Relaxed point defects in Bi2W2O9 (Pbcn)

Each is one defect in a periodic cell, named by the atoms that it adds and removes. Nearby atoms may have rearranged, and its site needn't be the most stable one. Unless it was free, the lattice is the bulk crystal's, which may come from another functional.

One interstitial O atom (Bi32O145W32, charge -2), loosely relaxed in r2SCAN:
209
Lattice="0 0 10.9158 0 -10.8713 5.4579 23.8416 0 0" pbc="T T T"
Bi 19.134 -1.542 0.831
W 13.795 -1.164 0.804
O 11.925 -1.646 1.334
O 8.298 -0.933 1.45
O 15.576 -1.001 1.52
W 10.148 -1.346 1.754
Bi 4.686 -1.448 1.948
O 17.839 -2.727 2.317
O 22.264 -2.506 2.346
O 17.884 -0.007 2.351
O 13.934 -2.549 2.626
O 21.736 -5.282 2.723
O 9.822 -2.852 2.709
O 2.086 -0.176 2.758
O 10.342 -5.642 3.086
O 1.554 -2.952 3.141
O 10.367 -0.19 3.083
O 5.944 -5.458 3.171
O 5.957 -2.748 3.18
O 5.949 -0.033 3.172
Bi 16.536 -6.852 3.511
Bi 19.11 -4.049 3.544
W 13.745 -4.011 3.615
Bi 16.555 -1.298 3.574
W 22.001 -6.796 3.668
W 21.995 -1.359 3.67
O 15.531 -4.403 3.92
O 20.215 -7.193 3.98
O 20.211 -1.757 3.988
O 23.836 -6.483 4.113
O 8.282 -4.432 4.15
O 11.901 -3.737 4.126
O 23.831 -1.049 4.118
O 3.613 -7.167 4.204
O 3.609 -1.728 4.199
W 1.826 -6.769 4.542
W 10.082 -4.015 4.5
W 1.821 -1.332 4.542
Bi 7.236 -6.65 4.685
Bi 4.684 -3.941 4.681
Bi 7.241 -1.222 4.688
O 17.857 -8.254 5.021
O 17.865 -5.535 5.026
O 22.254 -8.396 5.079
O 13.525 -5.644 5.104
O 22.252 -2.959 5.084
O 17.895 -2.833 5.052
O 17.9 -0.07 5.069
O 13.518 -0.182 5.204
O 14.032 -8.332 5.435
O 9.769 -7.919 5.441
O 21.729 -5.624 5.446
O 14.028 -2.862 5.393
O 9.76 -2.52 5.449
O 21.72 -0.185 5.448
O 2.098 -10.703 5.495
O 2.11 -5.271 5.495
O 10.307 -10.562 5.812
O 10.304 -5.181 5.825
O 5.955 -10.789 5.91
O 5.961 -8.072 5.898
O 1.577 -7.93 5.862
O 5.942 -5.363 5.904
O 5.954 -2.639 5.904
O 1.579 -2.496 5.861
Bi 16.565 -9.767 6.302
Bi 19.117 -6.968 6.261
Bi 16.596 -4.248 6.255
Bi 19.159 -1.508 6.252
W 21.995 -9.557 6.399
W 13.748 -6.821 6.398
W 22.01 -4.127 6.4
W 13.753 -1.448 6.462
O 20.21 -9.166 6.723
O 15.547 -6.45 6.739
O 20.226 -3.74 6.749
O 23.834 -9.839 6.829
O 11.905 -7.107 6.791
O 0.002 -4.408 6.827
O 11.882 -1.692 6.781
O 15.558 -1.011 6.765
O 8.27 -6.394 6.945
O 8.27 -0.95 6.93
O 3.615 -9.14 6.955
O 3.619 -3.699 6.956
W 10.072 -6.792 7.233
W 10.078 -1.351 7.235
W 1.824 -9.533 7.274
W 1.834 -4.096 7.275
Bi 7.275 -9.627 7.419
Bi 4.691 -6.897 7.407
Bi 7.249 -4.163 7.434
Bi 4.703 -1.434 7.409
O 17.886 -2.736 7.745
O 13.469 -10.635 7.818
O 17.867 -8.129 7.799
O 22.263 -7.943 7.804
O 17.882 -5.431 7.759
O 22.27 -2.505 7.806
O 13.498 -5.312 7.871
O 13.977 -2.654 8.136
O 21.736 -10.72 8.181
O 9.81 -8.312 8.17
O 14.012 -8.019 8.178
O 2.095 -5.609 8.219
O 21.752 -5.28 8.186
O 9.788 -2.871 8.167
O 2.088 -0.175 8.217
O 1.562 -8.387 8.598
O 5.969 -8.19 8.634
O 10.336 -5.648 8.558
O 5.932 -5.458 8.631
O 1.565 -2.95 8.599
O 5.966 -2.746 8.631
O 10.349 -0.207 8.551
O 5.951 -0.018 8.64
Bi 19.114 -9.439 9.046
Bi 16.595 -6.726 9.002
Bi 19.148 -4.013 8.989
Bi 16.589 -1.362 8.988
W 22.002 -6.796 9.128
W 21.998 -1.361 9.129
W 13.753 -9.499 9.164
W 13.766 -4.189 9.217
O 15.534 -9.921 9.436
O 20.215 -7.174 9.448
O 15.61 -4.387 9.4
O 20.21 -1.764 9.45
O 8.28 -9.907 9.601
O 11.899 -9.181 9.585
O 23.838 -6.489 9.575
O 8.268 -4.421 9.601
O 11.894 -3.745 9.564
O 23.831 -1.05 9.573
O 3.615 -7.165 9.662
O 3.615 -1.716 9.668
W 10.081 -3.991 9.949
W 10.074 -9.47 9.956
W 1.827 -6.769 10.002
W 1.823 -1.331 10
Bi 4.702 -9.377 10.135
Bi 7.239 -6.639 10.145
Bi 4.695 -3.921 10.128
Bi 7.293 -1.185 10.182
O 14.96 -0.071 10.411
O 22.253 -8.396 10.538
O 17.857 -8.22 10.508
O 17.877 -5.52 10.494
O 22.257 -2.959 10.541
O 17.86 -2.814 10.501
O 17.868 -0.103 10.495
O 13.605 -5.518 10.637
O 12.793 -0.057 10.589
O 14.055 -2.661 10.796
O 14.014 -8.273 10.869
O 9.71 -7.974 10.885
O 21.735 -5.62 10.908
O 9.778 -2.48 10.884
O 21.723 -0.187 10.905
O 2.106 -10.705 10.953
O 2.109 -5.271 10.956
O 10.307 -10.625 11.286
O 1.582 -7.933 11.321
O 10.251 -5.132 11.291
O 1.579 -2.496 11.318
O 5.949 -10.801 11.362
O 5.957 -8.063 11.357
O 5.937 -5.348 11.36
O 5.965 -2.628 11.366
Bi 19.146 -6.933 11.73
Bi 16.573 -9.68 11.832
Bi 16.571 -4.27 11.751
W 22.003 -9.557 11.859
W 22.006 -4.121 11.86
W 13.73 -6.924 12.033
O 11.801 -7.023 12.064
O 20.219 -9.159 12.198
O 20.21 -3.726 12.181
O 23.837 -9.843 12.285
O 15.556 -6.464 12.252
O 23.838 -4.405 12.285
O 3.62 -9.138 12.423
O 8.241 -6.367 12.363
O 3.617 -3.692 12.422
W 1.829 -9.532 12.732
W 10.052 -6.765 12.664
W 1.83 -4.095 12.733
Bi 7.284 -9.606 12.911
Bi 4.694 -6.883 12.857
Bi 7.247 -4.156 12.872
O 17.892 -10.866 13.242
O 17.889 -8.143 13.216
O 17.875 -5.449 13.209
O 22.275 -7.94 13.26
O 13.427 -5.23 13.284
O 13.479 -10.784 13.416
O 21.734 -10.72 13.643
O 9.754 -8.285 13.592
O 13.733 -7.932 13.56
O 2.094 -5.609 13.675
O 1.559 -8.388 14.056
O 5.972 -8.174 14.096
O 15.579 -9.325 14.325
Bi 19.137 -9.454 14.485
W 13.788 -9.696 14.764
O 11.866 -9.047 14.893
O 8.289 -9.868 15.05
W 10.126 -9.407 15.395
Bi 4.696 -9.376 15.59

One interstitial O atom (Bi32O145W32, charge -1, atomic moments summing to 0.9 μB), loosely relaxed in r2SCAN:
209
Lattice="0 0 10.9158 0 -10.8713 5.4579 23.8416 0 0" pbc="T T T"
Bi 19.161 -1.511 0.78
W 13.677 -1.365 0.956
O 15.461 -0.934 1.316
O 11.859 -1.742 1.397
O 8.25 -0.971 1.518
W 10.05 -1.376 1.825
Bi 4.675 -1.465 1.974
O 17.852 -2.695 2.271
O 22.281 -2.499 2.323
O 21.742 -5.282 2.71
O 13.976 -2.527 2.738
O 9.76 -2.888 2.77
O 2.098 -0.186 2.762
O 10.336 -5.658 3.133
O 10.335 -0.23 3.142
O 5.932 -5.479 3.208
O 1.558 -2.965 3.153
O 5.957 -2.763 3.205
O 5.933 -0.045 3.203
Bi 16.573 -6.763 3.461
Bi 19.139 -4.009 3.496
Bi 16.598 -1.268 3.527
W 22.011 -6.796 3.649
W 22.015 -1.357 3.649
W 13.726 -4.044 3.67
O 20.224 -7.201 3.966
O 15.51 -4.434 3.974
O 20.227 -1.762 3.971
O -0.001 -6.484 4.108
O 11.885 -3.733 4.144
O 0 -1.047 4.11
O 3.613 -7.181 4.216
O 8.27 -4.465 4.217
O 3.614 -1.742 4.215
W 1.825 -6.776 4.552
W 10.067 -4.045 4.552
W 1.827 -1.339 4.552
Bi 7.227 -6.673 4.71
Bi 4.674 -3.957 4.707
Bi 7.223 -1.233 4.706
O 17.855 -8.249 4.989
O 17.915 -5.49 5.016
O 17.875 -2.79 4.992
O 17.902 -0.087 4.999
O 22.268 -8.404 5.057
O 13.48 -5.63 5.111
O 22.274 -2.966 5.056
O 13.494 -0.194 5.138
O 14.077 -8.288 5.404
O 21.731 -5.624 5.43
O 21.731 -0.188 5.432
O 2.11 -10.71 5.498
O 9.77 -7.982 5.506
O 2.117 -5.275 5.499
O 14.021 -2.861 5.457
O 9.759 -2.549 5.504
O 5.937 -10.809 5.934
O 10.31 -10.648 5.875
O 5.952 -8.092 5.932
O 1.574 -7.931 5.874
O 5.935 -5.381 5.933
O 10.314 -5.21 5.868
O 5.949 -2.654 5.929
O 1.578 -2.496 5.874
Bi 19.142 -6.944 6.219
Bi 16.617 -4.229 6.226
Bi 19.165 -1.496 6.208
Bi 16.584 -9.697 6.271
W 22.011 -9.559 6.379
W 13.736 -6.815 6.402
W 22.023 -4.124 6.376
W 13.73 -1.387 6.435
O 20.227 -9.159 6.713
O 20.237 -3.718 6.713
O 0.002 -9.852 6.822
O 11.901 -7.126 6.809
O 15.52 -6.409 6.751
O 0.008 -4.416 6.819
O 11.889 -1.674 6.816
O 15.519 -0.965 6.785
O 3.616 -9.142 6.964
O 8.275 -6.411 6.974
O 3.62 -3.701 6.969
O 8.266 -0.973 6.981
W 1.826 -9.542 7.283
W 10.07 -6.814 7.277
W 1.833 -4.105 7.284
W 10.066 -1.367 7.277
Bi 7.238 -9.622 7.443
Bi 4.677 -6.901 7.435
Bi 7.236 -4.181 7.445
Bi 4.683 -1.456 7.434
O 17.886 -8.122 7.749
O 17.891 -5.425 7.738
O 17.913 -2.719 7.702
O 17.893 -10.862 7.751
O 22.292 -7.933 7.774
O 13.456 -5.235 7.842
O 22.286 -2.499 7.781
O 13.37 -10.656 7.852
O 21.747 -10.715 8.169
O 9.799 -8.328 8.22
O 13.975 -8 8.168
O 2.104 -5.62 8.221
O 21.753 -5.273 8.166
O 9.804 -2.888 8.21
O 13.965 -2.569 8.196
O 2.096 -0.186 8.22
O 1.562 -8.401 8.61
O 10.335 -5.67 8.602
O 1.56 -2.965 8.61
O 10.346 -0.23 8.6
O 5.963 -8.197 8.663
O 5.93 -5.475 8.658
O 5.962 -2.756 8.659
O 5.941 -0.039 8.664
Bi 19.179 -4.004 8.941
Bi 19.154 -9.425 8.987
Bi 16.613 -6.72 8.973
Bi 16.606 -1.348 8.972
W 13.718 -9.497 9.14
W 22.02 -6.792 9.099
W 22.012 -1.358 9.106
W 13.738 -4.089 9.163
O 15.506 -9.909 9.382
O 20.233 -7.187 9.405
O 15.548 -4.436 9.421
O 20.222 -1.765 9.422
O 8.265 -9.913 9.639
O 11.875 -9.169 9.622
O 0.006 -6.484 9.567
O 8.256 -4.435 9.624
O 11.886 -3.774 9.615
O -0.002 -1.048 9.568
O 3.618 -7.178 9.676
O 3.615 -1.737 9.675
W 10.053 -9.479 10.005
W 1.83 -6.775 10.012
W 10.051 -4.02 9.995
W 1.825 -1.339 10.01
Bi 4.685 -9.391 10.166
Bi 7.225 -6.665 10.172
Bi 4.681 -3.948 10.159
Bi 7.24 -1.221 10.172
O 22.264 -8.4 10.513
O 17.901 -8.211 10.456
O 17.878 -5.523 10.457
O 22.268 -2.964 10.517
O 17.902 -2.83 10.472
O 17.888 -0.109 10.484
O 13.547 -5.619 10.594
O 13.301 -0.192 10.604
O 14.009 -8.313 10.914
O 21.737 -5.622 10.885
O 14.02 -2.838 10.895
O 9.745 -2.515 10.937
O 21.728 -0.19 10.889
O 2.115 -10.709 10.957
O 9.681 -7.997 10.951
O 2.116 -5.274 10.959
O 10.294 -10.644 11.325
O 1.58 -7.932 11.333
O 10.204 -5.16 11.336
O 1.577 -2.497 11.331
O 5.945 -10.809 11.394
O 5.957 -8.087 11.388
O 5.933 -5.369 11.392
O 5.959 -2.653 11.389
Bi 16.598 -9.635 11.742
Bi 19.18 -6.917 11.686
Bi 16.606 -4.234 11.699
W 22.015 -9.557 11.837
W 22.017 -4.122 11.838
W 13.689 -6.851 11.915
O 11.778 -7.021 12.073
O 20.229 -9.16 12.172
O 20.229 -3.724 12.17
O 0.002 -9.849 12.279
O 15.499 -6.461 12.264
O 0.003 -4.415 12.282
O 3.62 -9.141 12.43
O 8.225 -6.423 12.447
O 3.618 -3.701 12.429
W 1.829 -9.542 12.742
W 10.039 -6.798 12.726
W 1.83 -4.105 12.742
Bi 7.254 -9.618 12.921
Bi 4.677 -6.903 12.893
Bi 7.232 -4.187 12.905
O 17.859 -10.836 13.216
O 17.934 -8.097 13.165
O 22.283 -7.936 13.237
O 17.907 -5.408 13.157
O 13.445 -10.653 13.329
O 13.413 -5.177 13.27
O 21.744 -10.715 13.627
O 13.552 -7.859 13.625
O 9.817 -8.318 13.67
O 2.1 -5.621 13.679
O 15.548 -8.943 13.911
O 1.558 -8.401 14.067
O 5.962 -8.196 14.123
Bi 19.15 -9.435 14.428
W 13.782 -9.468 14.591
O 8.292 -9.892 15.108
O 11.893 -9.183 15.065
O 15.378 -10.383 15.283
W 10.105 -9.475 15.468
Bi 4.676 -9.392 15.623

One interstitial Bi atom (Bi33O144W32, charge +5), loosely relaxed in r2SCAN:
209
Lattice="0 0 10.9158 0 -10.8713 5.4579 23.8416 0 0" pbc="T T T"
W 13.673 -1.564 1.057
O 11.903 -1.702 1.339
O 15.58 -1.078 1.267
O 8.21 -1.04 1.574
W 9.977 -1.376 1.821
Bi 4.683 -1.456 1.931
O 17.885 -2.693 2.243
O 22.197 -2.507 2.29
O 18.259 -0.063 2.481
O 21.795 -5.266 2.663
O 14.034 -2.52 2.734
O 2.107 -0.189 2.721
O 9.836 -2.895 2.764
O 10.343 -5.657 3.141
O 1.606 -2.958 3.118
O 10.316 -0.223 3.122
O 5.941 -5.474 3.165
O 5.963 -2.755 3.166
O 5.932 -0.031 3.172
Bi 16.557 -6.647 3.465
Bi 19.184 -3.936 3.474
Bi 16.7 -1.246 3.529
W 22.086 -6.754 3.624
W 22.017 -1.327 3.605
W 13.701 -4.072 3.69
O 20.236 -7.076 3.985
O 0.03 -6.471 4.044
O 15.502 -4.498 3.979
O 20.233 -1.742 4.018
O 23.83 -1.054 4.021
O 11.921 -3.73 4.12
O 3.659 -7.153 4.21
O 8.274 -4.425 4.21
O 3.623 -1.715 4.214
W 1.884 -6.778 4.525
W 1.835 -1.34 4.522
Bi 7.214 -6.684 4.648
W 10.05 -4.065 4.553
Bi 4.682 -3.962 4.654
Bi 7.218 -1.256 4.655
O 17.949 -5.376 4.938
O 22.325 -8.377 5.042
O 22.294 -2.952 5.035
O 17.868 -2.718 4.966
O 17.964 -8.001 5.127
O 13.41 -5.636 5.054
O 13.527 -0.23 5.075
O 17.927 -0.008 5.086
O 21.756 -5.617 5.408
O 14.068 -2.894 5.439
O 21.762 -0.164 5.394
O 2.115 -10.709 5.461
O 13.881 -8.281 5.459
O 9.797 -8.021 5.527
O 2.114 -5.278 5.481
O 9.809 -2.567 5.507
O 1.61 -7.951 5.83
O 1.57 -2.501 5.834
O 5.937 -10.829 5.889
O 10.266 -10.699 5.852
O 5.977 -8.112 5.893
O 5.939 -5.387 5.895
O 10.302 -5.237 5.859
O 5.965 -2.673 5.896
Bi 19.435 -6.529 6.062
Bi 16.595 -4.169 6.215
Bi 19.229 -1.533 6.226
Bi 15.208 -9.799 6.323
W 22.118 -9.558 6.344
W 13.648 -6.693 6.444
W 22.072 -4.09 6.357
W 13.736 -1.403 6.395
Bi 18.229 -9.516 6.463
O 20.209 -9.048 6.538
O 20.2 -3.774 6.641
O 15.465 -6.381 6.723
O 0.017 -9.866 6.757
O 0.002 -4.417 6.801
O 11.938 -1.691 6.813
O 15.545 -0.978 6.785
O 11.884 -7.101 6.865
O 3.637 -3.699 6.941
O 3.674 -9.171 6.955
O 8.249 -6.44 6.979
O 8.286 -1.007 6.959
W 1.907 -9.543 7.242
W 10.021 -6.817 7.302
W 1.864 -4.098 7.257
W 10.066 -1.385 7.274
Bi 7.194 -9.6 7.373
Bi 4.696 -6.877 7.383
Bi 7.22 -4.17 7.382
Bi 4.674 -1.458 7.368
O 17.865 -5.402 7.685
O 17.866 -2.682 7.699
O 22.262 -2.505 7.741
O 13.601 -10.598 7.807
O 22.203 -7.989 7.776
O 13.402 -5.185 7.765
O 18.068 -8.165 8.004
O 21.695 -10.705 8.1
O 21.715 -5.305 8.125
O 9.802 -8.331 8.247
O 14.037 -7.997 8.169
O 2.123 -5.607 8.196
O 9.827 -2.894 8.224
O 14.027 -2.542 8.191
O 2.114 -0.18 8.19
O 1.599 -8.405 8.556
O 5.974 -8.185 8.621
O 10.31 -5.661 8.608
O 5.942 -5.47 8.625
O 1.571 -2.952 8.572
O 5.965 -2.746 8.623
O 10.32 -0.229 8.592
O 5.935 -0.04 8.618
Bi 16.596 -6.644 8.947
Bi 19.176 -4.014 8.9
Bi 16.651 -1.232 8.908
W 22.049 -6.789 9.087
W 13.703 -4.049 9.11
W 22.045 -1.355 9.075
W 13.747 -9.433 9.245
O 15.501 -4.502 9.399
O 20.251 -1.831 9.42
O 15.57 -9.857 9.504
Bi 19.365 -9.326 9.523
O 0.021 -6.512 9.459
O 23.833 -1.039 9.498
O 11.934 -9.225 9.555
O 20.262 -7.154 9.56
O 11.908 -3.753 9.565
O 3.628 -1.736 9.65
O 8.27 -9.88 9.709
O 3.637 -7.166 9.652
O 8.269 -4.424 9.679
W 10.042 -9.503 10.012
W 1.857 -6.787 9.976
W 10.048 -4.051 10.011
W 1.855 -1.345 9.975
Bi 4.696 -9.408 10.1
Bi 7.223 -6.679 10.111
Bi 4.675 -3.974 10.114
Bi 7.181 -1.276 10.079
O 17.865 -5.474 10.445
O 17.912 -2.799 10.415
O 22.333 -8.409 10.509
O 13.478 -5.654 10.52
O 22.287 -2.931 10.518
O 18.158 -0.069 10.455
O 17.894 -8.145 10.606
O 13.601 -0.131 10.743
O 21.729 -0.159 10.845
O 2.08 -10.705 10.928
O 14.033 -8.301 10.91
O 21.867 -5.621 10.851
O 2.103 -5.289 10.933
O 13.99 -2.936 10.897
O 9.825 -8.006 10.973
O 9.788 -2.552 10.973
O 10.335 -10.673 11.311
O 5.979 -8.112 11.347
O 1.589 -7.957 11.284
O 10.311 -5.218 11.32
O 5.959 -2.674 11.344
O 1.595 -2.497 11.293
O 5.942 -10.828 11.353
O 5.94 -5.393 11.355
Bi 19.408 -1.767 11.614
Bi 16.576 -9.609 11.721
Bi 16.6 -4.135 11.669
W 22.105 -9.562 11.824
Bi 19.155 -6.729 11.762
W 22.099 -4.136 11.808
W 13.703 -6.778 11.861
O 20.189 -9.142 12.043
O 20.2 -3.85 12.068
O 15.499 -6.388 12.246
O 0.005 -9.862 12.296
O 11.915 -7.106 12.281
O 0.036 -4.387 12.264
O 3.664 -9.167 12.402
O 8.278 -6.438 12.429
O 3.657 -3.714 12.382
W 1.894 -9.535 12.711
W 10.053 -6.813 12.746
W 1.885 -4.102 12.718
Bi 7.219 -9.612 12.82
Bi 4.701 -6.887 12.834
Bi 7.215 -4.171 12.84
O 17.935 -10.793 13.206
O 13.461 -10.657 13.243
O 17.895 -8.039 13.229
O 22.216 -7.965 13.245
O 17.844 -5.347 13.169
O 13.432 -5.171 13.25
O 21.664 -10.722 13.585
O 13.976 -7.974 13.627
O 9.814 -8.322 13.7
O 2.138 -5.615 13.657
O 1.61 -8.383 14.024
Bi 19.353 -9.346 14.14
O 5.981 -8.191 14.077
W 13.63 -9.473 14.525
O 15.466 -9.842 15.006
O 11.882 -9.233 15.01
O 8.242 -9.863 15.132
W 10.005 -9.51 15.466
Bi 4.705 -9.408 15.551

One interstitial Bi atom (Bi33O144W32, charge +3), loosely relaxed in r2SCAN:
209
Lattice="0 0 10.9158 0 -10.8713 5.4579 23.8416 0 0" pbc="T T T"
Bi 19.228 -1.489 0.767
W 13.83 -1.459 0.998
O 15.613 -1.096 1.219
O 11.927 -1.527 1.353
O 8.236 -1.082 1.507
W 10.021 -1.43 1.751
Bi 4.619 -1.476 1.956
O 17.918 -2.693 2.289
O 22.284 -2.489 2.323
O 21.743 -5.266 2.706
O 9.868 -2.915 2.741
O 13.997 -2.554 2.697
O 2.101 -0.185 2.749
O 10.325 -0.193 3.014
O 10.333 -5.698 3.102
O 1.565 -2.961 3.132
O 5.896 -5.483 3.158
O 5.937 -2.769 3.169
O 5.912 -0.048 3.16
Bi 16.68 -6.696 3.538
Bi 19.247 -3.982 3.496
W 22.022 -6.779 3.645
Bi 16.716 -1.279 3.556
W 22.024 -1.343 3.644
W 13.765 -4.066 3.676
O 20.223 -7.177 3.97
O 15.548 -4.437 3.973
O 20.226 -1.744 3.968
O 0 -6.474 4.105
O 11.928 -3.809 4.121
O 0.002 -1.039 4.107
O 3.618 -7.175 4.186
O 8.303 -4.443 4.181
O 3.622 -1.74 4.19
W 1.822 -6.774 4.537
W 10.078 -4.066 4.518
W 1.823 -1.339 4.537
Bi 7.132 -6.687 4.621
Bi 7.173 -1.263 4.646
Bi 4.618 -3.955 4.681
O 17.907 -8.215 5.031
O 17.945 -5.485 5.018
O 17.924 -2.764 5.009
O 17.957 -0.068 5.041
O 22.259 -8.386 5.059
O 13.539 -5.662 5.074
O 22.26 -2.95 5.06
O 13.534 -0.159 5.136
O 9.751 -7.986 5.393
O 21.725 -5.609 5.426
O 14.031 -2.846 5.41
O 21.724 -0.172 5.427
O 2.124 -10.716 5.487
O 2.119 -5.278 5.487
O 9.823 -2.582 5.483
O 13.974 -8.368 5.601
O 10.184 -10.632 5.75
O 10.322 -5.258 5.84
O 5.896 -10.836 5.883
O 5.932 -8.111 5.886
O 1.587 -7.938 5.853
O 5.908 -5.381 5.891
O 5.936 -2.668 5.899
O 1.589 -2.502 5.853
Bi 19.22 -6.918 6.237
Bi 19.248 -1.479 6.239
Bi 16.691 -9.635 6.28
Bi 16.704 -4.172 6.263
W 22.024 -9.547 6.376
W 13.83 -6.732 6.441
W 22.024 -4.113 6.376
W 13.76 -1.382 6.414
Bi 11.99 -9.52 6.674
O 20.229 -9.141 6.727
O 15.602 -6.432 6.674
O 20.226 -3.709 6.722
O 0.004 -9.848 6.806
O 11.916 -7.187 6.783
O 0.003 -4.412 6.807
O 11.917 -1.658 6.814
O 15.535 -0.983 6.773
O 3.623 -9.143 6.948
O 3.624 -3.713 6.949
O 8.297 -0.992 6.891
O 8.243 -6.442 6.983
W 10.019 -6.755 7.215
W 10.074 -1.378 7.229
W 1.826 -9.543 7.268
W 1.824 -4.11 7.269
Bi 7.174 -9.63 7.37
Bi 4.626 -6.91 7.401
Bi 7.155 -4.167 7.38
Bi 4.59 -1.477 7.406
O 17.915 -2.681 7.74
O 17.952 -10.842 7.758
O 17.915 -8.124 7.751
O 22.285 -7.924 7.781
O 17.944 -5.396 7.751
O 13.483 -5.273 7.801
O 22.28 -2.489 7.781
O 13.675 -10.651 7.894
O 9.885 -8.376 8.049
O 21.748 -10.701 8.165
O 14.066 -7.981 8.237
O 2.099 -5.622 8.207
O 21.746 -5.265 8.164
O 9.826 -2.869 8.21
O 14.001 -2.589 8.151
O 2.102 -0.184 8.207
O 10.309 -0.175 8.529
O 1.563 -8.398 8.59
O 5.94 -8.206 8.613
O 10.329 -5.688 8.577
O 5.905 -5.48 8.623
O 1.562 -2.962 8.588
O 5.92 -2.763 8.631
O 5.879 -0.058 8.598
Bi 19.24 -9.409 8.962
Bi 16.717 -6.704 9.028
Bi 19.241 -3.971 8.954
Bi 16.679 -1.276 8.992
W 22.023 -6.778 9.101
W 13.763 -4.077 9.118
W 22.024 -1.342 9.102
W 13.894 -9.448 9.288
O 11.949 -9.233 9.388
O 20.225 -7.177 9.424
O 15.538 -4.454 9.42
O 20.223 -1.743 9.425
O 15.659 -9.848 9.511
O 11.917 -3.812 9.535
O 8.309 -9.844 9.623
O 3.62 -7.179 9.646
O 0.002 -6.473 9.563
O 8.298 -4.441 9.648
O 3.617 -1.75 9.644
O 0.001 -1.038 9.561
W 10.094 -9.494 9.934
W 1.823 -6.775 9.994
W 10.078 -4.054 9.963
W 1.823 -1.34 9.995
Bi 4.61 -9.398 10.103
Bi 7.168 -6.69 10.097
Bi 4.61 -3.984 10.141
Bi 7.124 -1.279 10.087
O 22.261 -8.384 10.517
O 17.924 -8.204 10.486
O 17.944 -5.496 10.486
O 22.262 -2.949 10.517
O 17.915 -2.781 10.47
O 17.934 -0.058 10.479
O 13.528 -5.665 10.559
O 13.508 -0.126 10.697
O 2.119 -10.714 10.945
O 9.878 -7.977 10.864
O 21.727 -5.608 10.883
O 2.123 -5.279 10.944
O 13.996 -2.885 10.858
O 9.839 -2.558 10.933
O 21.723 -0.173 10.885
O 14.028 -8.339 10.954
O 10.359 -10.656 11.24
O 5.892 -10.828 11.325
O 5.922 -8.117 11.338
O 1.584 -7.937 11.31
O 5.911 -5.397 11.349
O 10.328 -5.222 11.297
O 1.584 -2.502 11.311
O 5.927 -2.688 11.35
Bi 19.241 -6.927 11.704
Bi 16.697 -4.186 11.732
Bi 16.71 -9.633 11.762
W 22.024 -9.546 11.834
W 22.026 -4.112 11.832
W 13.766 -6.791 11.901
O 20.227 -9.141 12.184
O 15.552 -6.453 12.222
O 20.228 -3.706 12.18
O 0.003 -9.847 12.266
O 11.924 -7.105 12.271
O 0.004 -4.412 12.265
O 3.62 -9.141 12.399
O 8.293 -6.461 12.368
O 3.623 -3.711 12.405
W 10.086 -6.774 12.644
W 1.825 -9.542 12.726
W 1.825 -4.107 12.727
Bi 7.112 -9.619 12.769
Bi 7.159 -4.179 12.831
Bi 4.599 -6.912 12.86
O 17.954 -10.841 13.224
O 17.924 -8.116 13.217
O 22.281 -7.924 13.24
O 17.94 -5.398 13.206
O 13.449 -10.658 13.328
O 13.498 -5.215 13.265
O 21.745 -10.701 13.622
O 9.838 -8.37 13.586
O 13.952 -7.97 13.698
O 2.097 -5.621 13.664
O 1.564 -8.396 14.047
O 5.921 -8.195 14.067
Bi 19.237 -9.407 14.437
W 13.764 -9.5 14.614
O 15.537 -9.85 14.903
O 8.159 -9.849 15.068
W 9.904 -9.428 15.234
O 11.905 -9.213 15.225
Bi 4.622 -9.402 15.589
